Computed properties of Ti2InAl3 (Cmmm)

Ti2InAl3 was modelled from Ti2ZnAl3 (Cmmm; itself a constructed crystal) by replacing Zn by In.

Method
The geometry is from r2SCAN (our DFT code, 500 eV cutoff) under symmetry constraints. Values from PBEsol (our DFT code) follow a separate relaxation.

Computing times, on virtual CPUs of a shared AMD EPYC server
Method | k-points | One run
r2SCAN (our DFT code) | 10×10×9 | 54 s on 1 CPU
PBEsol (our DFT code) | 10×10×9 | 34 s on 1 CPU
MS-B86bl (VASP) | 10×10×9 | not given
TPSS (VASP) | 10×10×9 | not given
HSE06 (our DFT code) | 8×8×7 | 40 s on 4 CPUs
One run is the wall time to compute the 6-atom cell from scratch, at fixed geometry with those k-points, plus any analysis of its bands, orbitals and charges, which differs between methods.

The plasma energy is the unscreened one, from the bands' slopes on the Fermi surface, which was sampled on a fine grid of its own, and not on the k-mesh. It is not the plasmon's energy, which is shifted by transitions between bands. Among metals that have been measured, Drude fits to optical data mostly come within 10% of such values for simple and noble metals. They are up to about 40% lower for transition metals and their compounds, and lower still for strongly correlated ones. The mean over directions is a root mean square. The resistivity is only the part that phonons cause in a perfect, ordered crystal, by the Boltzmann equation with harmonic phonons and no thermal expansion. In tests, half of 74 compounds measured 1.1 to 2 times r2SCAN's value, or 1.2 to 2.1 times PBEsol's, in part from their defects. A quarter measured more, carbides often several times as much, and a few about a third less than was computed. The mean over directions is the inverse of the mean conductivity, and is near a polycrystal's value.

Structure
The crystal is orthorhombic, Cmmm (No. 65), with a = 3.950 Å, b = 12.359 Å, c = 4.146 Å. Its sites are Al 2a (0, 0, 0), 4j (0, 0.1779, 1/2); Ti 4i (0, 0.3395, 0); In 2c (0, 1/2, 1/2).

Properties
Property | r2SCAN | PBEsol
Formation energy (eV/atom) | −0.358 | −0.330
Volume per atom (Å³) | 16.87 | 16.64
Resistivity from phonons at 300 K (mean over directions), in μΩ cm | 14.9 | 16.8
Drude plasma energy (mean over directions), in eV | 3.85 | 3.70

It has no band gap in r2SCAN, and the states at the Fermi level are mainly Ti d. It has none in HSE06 either.

Stability
At 0 K, r2SCAN finds no imaginary vibration in a supercell of 288 atoms.